Relaxed structures from a DFT study of Cl at the coincidence interface of Rh(111) with N-terminated WC-type TaN(0001)

They can include metastable forms and reference structures, such as a clean host or a free molecule. Learned potentials proposed many of the starting structures, and made any amorphous part.

A slab (ClN52Rh96Ta39), relaxed in r2SCAN with the first 42 atoms held:
188
Lattice="10.7495 0 0 -5.3747 9.3093 0 0 0 33.78" pbc="T T F"
Ta 4.554 0.231 13.391
Ta 7.436 0.96 13.391
Ta -0.397 1.681 13.361
Ta 2.486 2.393 13.37
Ta 5.363 3.092 13.391
Ta 8.27 3.801 13.37
Ta 0.41 4.53 13.402
Ta 3.281 5.257 13.361
Ta 6.184 5.95 13.358
Ta -1.655 6.654 13.361
Ta 1.222 7.397 13.37
Ta 4.126 8.129 13.358
Ta -3.707 8.822 13.358
N 9.144 0.483 14.499
N 1.273 1.152 14.492
N 4.922 4.809 14.499
N -2.947 5.472 14.492
N 2.904 6.967 14.492
N 5.784 7.633 14.461
N -2.088 8.299 14.499
N 4.104 1.91 14.599
N 7.043 2.641 14.599
N -0.821 3.291 14.59
N 2.099 4.084 14.59
N -0.048 6.216 14.59
N 0.832 9.04 14.599
Rh 7.085 0.591 16.331
Rh 4.41 0.719 16.331
Rh 3.083 2.949 16.259
Rh 5.859 2.972 16.331
Rh 8.452 3.007 16.259
Rh 0.443 7.636 16.259
Rh 9.723 0.604 16.385
Rh 1.655 0.696 16.383
Rh 0.285 2.982 16.377
Rh 1.813 5.197 16.377
Rh 4.528 5.25 16.385
Rh -0.869 5.412 16.377
Rh 7.215 5.369 16.383
Rh 3.107 7.526 16.383
Rh 5.784 7.633 16.429
Rh -2.273 7.738 16.385
Cl 4.12 8.114 3.352
Ta 4.129 8.109 5.631
N 9.08 0.494 6.385
N 2.874 6.891 6.38
N 5.816 7.628 6.37
N 1.199 1.123 6.507
N 4.132 1.903 6.543
N 2.096 4.039 6.549
N 4.92 4.831 6.509
N -2.077 8.38 6.544
N 0.898 9.064 6.515
N 7.001 2.595 6.551
N -0.798 3.275 6.558
N -2.963 5.488 6.551
N 0.035 6.254 6.557
Ta 4.6 0.208 7.499
Ta 2.429 2.342 7.494
Ta 5.364 3.155 7.498
Ta -3.733 8.76 7.548
Ta 7.499 0.976 7.563
Ta -0.465 1.625 7.563
Ta 8.285 3.845 7.557
Ta 0.375 4.532 7.561
Ta 3.25 5.283 7.557
Ta 6.187 6.021 7.555
Ta -1.639 6.646 7.554
Ta 1.297 7.373 7.565
N 9.057 0.604 9.115
N 1.241 1.194 9.082
N 4.134 1.903 9.106
N 7.024 2.636 9.117
N -0.832 3.363 9.134
N 2.045 4.046 9.116
N 4.956 4.763 9.084
N -2.874 5.471 9.126
N -0.023 6.183 9.133
N 2.793 6.826 9.111
N 5.914 7.598 9.103
N -2.05 8.339 9.11
N 0.821 9.067 9.09
Ta 4.129 8.114 10.342
Ta 4.547 0.237 10.486
Ta 7.44 0.962 10.49
Ta -0.421 1.675 10.484
Ta 2.482 2.381 10.481
Ta 5.367 3.096 10.486
Ta 8.263 3.817 10.502
Ta 0.406 4.524 10.512
Ta 3.289 5.245 10.481
Ta 6.206 5.962 10.475
Ta -1.651 6.674 10.498
Ta 1.231 7.386 10.488
Ta -3.712 8.819 10.472
N 5.773 7.639 11.848
N 9.092 0.469 11.869
N 1.257 1.195 11.884
N 4.136 1.909 11.909
N 7.021 2.614 11.918
N -0.825 3.332 11.912
N 2.064 4.057 11.907
N 4.951 4.762 11.891
N -2.903 5.471 11.89
N -0.005 6.193 11.912
N 2.886 6.935 11.861
N -2.061 8.352 11.891
N 0.816 9.07 11.918
Rh 1.729 2.212 18.543
Rh 4.439 2.219 18.526
Rh 7.143 2.2 18.527
Rh -2.257 4.55 18.543
Rh 1.76 6.833 18.543
Rh 0.4 9.176 18.527
Rh -0.958 2.198 18.552
Rh 0.411 4.531 18.564
Rh 3.116 4.513 18.553
Rh 5.817 4.529 18.558
Rh 4.453 6.844 18.572
Rh -3.614 6.877 18.572
Rh -0.926 6.884 18.553
Rh -4.983 9.184 18.572
Rh -2.29 9.215 18.558
Rh 3.08 9.161 18.558
Rh 0.406 1.433 20.742
Rh 3.101 1.429 20.74
Rh 5.786 1.429 20.733
Rh 8.467 1.436 20.733
Rh 4.44 3.748 20.733
Rh -0.937 3.762 20.735
Rh 1.752 3.751 20.735
Rh 7.127 3.754 20.74
Rh -2.271 6.087 20.742
Rh 0.418 6.084 20.736
Rh 3.099 6.078 20.742
Rh -0.924 8.414 20.734
Rh 1.754 8.415 20.74
Rh 5.788 6.079 20.753
Rh -3.616 8.416 20.753
Rh 4.437 8.413 20.753
Rh 1.755 0.658 22.947
Rh 4.442 0.657 22.943
Rh 7.129 0.653 22.944
Rh 9.819 0.655 22.945
Rh 3.101 2.985 22.944
Rh 5.789 2.982 22.944
Rh 8.477 2.98 22.945
Rh 4.442 5.311 22.945
Rh 7.134 5.308 22.947
Rh -2.275 7.636 22.945
Rh 0.409 7.636 22.945
Rh 3.097 7.635 22.946
Rh 5.787 7.637 22.949
Rh 0.414 2.984 22.951
Rh -0.93 5.307 22.951
Rh 1.754 5.309 22.951
Rh -0.933 2.206 25.126
Rh 1.757 2.208 25.127
Rh 4.443 2.208 25.125
Rh 7.129 2.205 25.125
Rh -2.277 4.531 25.126
Rh 0.411 4.534 25.128
Rh 3.099 4.534 25.126
Rh 5.786 4.532 25.124
Rh -3.619 6.86 25.125
Rh -0.934 6.862 25.126
Rh 1.752 6.863 25.126
Rh 4.44 6.861 25.125
Rh -4.963 9.191 25.125
Rh -2.275 9.19 25.124
Rh 0.409 9.189 25.125
Rh 3.097 9.189 25.124
Rh 0.414 1.431 27.279
Rh 3.101 1.432 27.278
Rh 5.79 1.431 27.278
Rh 8.477 1.432 27.278
Rh -0.929 3.76 27.28
Rh 1.757 3.759 27.28
Rh 4.445 3.758 27.278
Rh 7.134 3.759 27.278
Rh -2.273 6.086 27.279
Rh 0.415 6.085 27.28
Rh 3.102 6.086 27.279
Rh 5.789 6.087 27.277
Rh -3.617 8.413 27.277
Rh -0.928 8.413 27.278
Rh 1.759 8.412 27.278
Rh 4.446 8.413 27.277

A slab (N52Rh96Ta39), relaxed in r2SCAN with the first 42 atoms held:
187
Lattice="10.7495 0 0 -5.3747 9.3093 0 0 0 33.78" pbc="T T F"
Ta 4.554 0.231 13.391
Ta 7.436 0.96 13.391
Ta -0.397 1.681 13.361
Ta 2.486 2.393 13.37
Ta 5.363 3.092 13.391
Ta 8.27 3.801 13.37
Ta 0.41 4.53 13.402
Ta 3.281 5.257 13.361
Ta 6.184 5.95 13.358
Ta -1.655 6.654 13.361
Ta 1.222 7.397 13.37
Ta 4.126 8.129 13.358
Ta -3.707 8.822 13.358
N 9.144 0.483 14.499
N 1.273 1.152 14.492
N 4.922 4.809 14.499
N -2.947 5.472 14.492
N 2.904 6.967 14.492
N 5.784 7.633 14.461
N -2.088 8.299 14.499
N 4.104 1.91 14.599
N 7.043 2.641 14.599
N -0.821 3.291 14.59
N 2.099 4.084 14.59
N -0.048 6.216 14.59
N 0.832 9.04 14.599
Rh 7.085 0.591 16.331
Rh 4.41 0.719 16.331
Rh 3.083 2.949 16.259
Rh 5.859 2.972 16.331
Rh 8.452 3.007 16.259
Rh 0.443 7.636 16.259
Rh 9.723 0.604 16.385
Rh 1.655 0.696 16.383
Rh 0.285 2.982 16.377
Rh 1.813 5.197 16.377
Rh 4.528 5.25 16.385
Rh -0.869 5.412 16.377
Rh 7.215 5.369 16.383
Rh 3.107 7.526 16.383
Rh 5.784 7.633 16.429
Rh -2.273 7.738 16.385
Ta 4.131 8.109 5.698
N 5.817 7.638 6.342
N 9.073 0.491 6.355
N 2.883 6.886 6.351
N 1.179 1.115 6.507
N 4.134 1.904 6.548
N 7.025 2.595 6.543
N -0.83 3.262 6.547
N 2.09 4.059 6.542
N 4.926 4.854 6.508
N -2.956 5.525 6.541
N 0.066 6.23 6.546
N -2.088 8.363 6.538
N 0.919 9.049 6.514
Ta 4.601 0.209 7.512
Ta 2.43 2.341 7.507
Ta 5.364 3.154 7.511
Ta -1.601 6.652 7.548
Ta 7.47 0.989 7.576
Ta -0.454 1.634 7.569
Ta 8.263 3.872 7.55
Ta 0.364 4.498 7.555
Ta 3.256 5.253 7.57
Ta 6.191 6.008 7.561
Ta 1.284 7.378 7.57
Ta -3.706 8.779 7.562
N 9.058 0.603 9.1
N 1.254 1.194 9.087
N 4.134 1.903 9.114
N 7.012 2.634 9.115
N -0.822 3.36 9.13
N 2.053 4.037 9.114
N 4.95 4.752 9.089
N -2.881 5.463 9.122
N -0.026 6.192 9.129
N 2.794 6.826 9.097
N 5.914 7.597 9.088
N -2.046 8.35 9.109
N 0.814 9.077 9.096
Ta 4.129 8.113 10.338
Ta 4.547 0.239 10.491
Ta 7.441 0.961 10.49
Ta -0.419 1.673 10.482
Ta 2.484 2.38 10.485
Ta 5.366 3.095 10.49
Ta 8.262 3.815 10.499
Ta 0.407 4.525 10.509
Ta 3.289 5.245 10.48
Ta 6.204 5.961 10.473
Ta -1.652 6.674 10.495
Ta 1.232 7.387 10.486
Ta -3.712 8.818 10.472
N 5.771 7.638 11.846
N 9.094 0.468 11.867
N 1.256 1.194 11.884
N 4.136 1.909 11.913
N 7.023 2.614 11.918
N -0.824 3.332 11.91
N 2.063 4.058 11.907
N 4.95 4.764 11.892
N -2.903 5.47 11.887
N -0.006 6.194 11.91
N 2.886 6.937 11.859
N -2.062 8.35 11.892
N 0.818 9.069 11.919
Rh 1.729 2.211 18.543
Rh 4.439 2.217 18.527
Rh 7.142 2.199 18.527
Rh -2.257 4.548 18.543
Rh 1.76 6.832 18.543
Rh 0.4 9.175 18.527
Rh -0.958 2.197 18.552
Rh 0.411 4.53 18.565
Rh 3.115 4.512 18.553
Rh 5.816 4.528 18.558
Rh 4.453 6.843 18.572
Rh -3.614 6.875 18.572
Rh -0.927 6.882 18.553
Rh -4.983 9.182 18.572
Rh -2.29 9.213 18.558
Rh 3.08 9.159 18.558
Rh 0.405 1.43 20.742
Rh 3.101 1.426 20.74
Rh 5.785 1.427 20.733
Rh 8.466 1.433 20.733
Rh 1.751 3.748 20.736
Rh 4.44 3.745 20.734
Rh -0.937 3.759 20.735
Rh 7.127 3.752 20.74
Rh -2.272 6.085 20.742
Rh 0.417 6.082 20.736
Rh 3.098 6.076 20.742
Rh -0.925 8.412 20.734
Rh 1.753 8.412 20.74
Rh 5.788 6.076 20.753
Rh -3.617 8.414 20.753
Rh 4.436 8.41 20.753
Rh 7.129 0.65 22.944
Rh 1.754 0.655 22.947
Rh 4.441 0.653 22.944
Rh 9.818 0.652 22.945
Rh 3.1 2.982 22.945
Rh 5.788 2.979 22.944
Rh 8.476 2.977 22.945
Rh 4.442 5.307 22.945
Rh 7.133 5.305 22.947
Rh -2.276 7.632 22.945
Rh 0.408 7.632 22.945
Rh 3.097 7.631 22.946
Rh 5.786 7.634 22.949
Rh 0.413 2.981 22.951
Rh -0.931 5.304 22.951
Rh 1.753 5.306 22.951
Rh -0.934 2.202 25.126
Rh 1.756 2.205 25.127
Rh 4.442 2.204 25.125
Rh 7.128 2.201 25.125
Rh -2.278 4.527 25.126
Rh 0.41 4.53 25.128
Rh 3.098 4.531 25.126
Rh 5.785 4.528 25.124
Rh -3.62 6.856 25.125
Rh -0.935 6.858 25.126
Rh 1.751 6.859 25.126
Rh 4.439 6.858 25.125
Rh -4.964 9.187 25.126
Rh -2.276 9.186 25.125
Rh 0.408 9.186 25.125
Rh 3.096 9.186 25.125
Rh 0.413 1.427 27.279
Rh 3.1 1.428 27.278
Rh 5.788 1.427 27.279
Rh 8.476 1.428 27.278
Rh -0.93 3.756 27.28
Rh 1.756 3.755 27.281
Rh 4.444 3.754 27.278
Rh 7.133 3.755 27.279
Rh -2.274 6.082 27.279
Rh 0.414 6.081 27.28
Rh 3.101 6.082 27.279
Rh 5.788 6.083 27.277
Rh -3.618 8.409 27.277
Rh -0.929 8.409 27.278
Rh 1.758 8.408 27.279
Rh 4.445 8.409 27.277
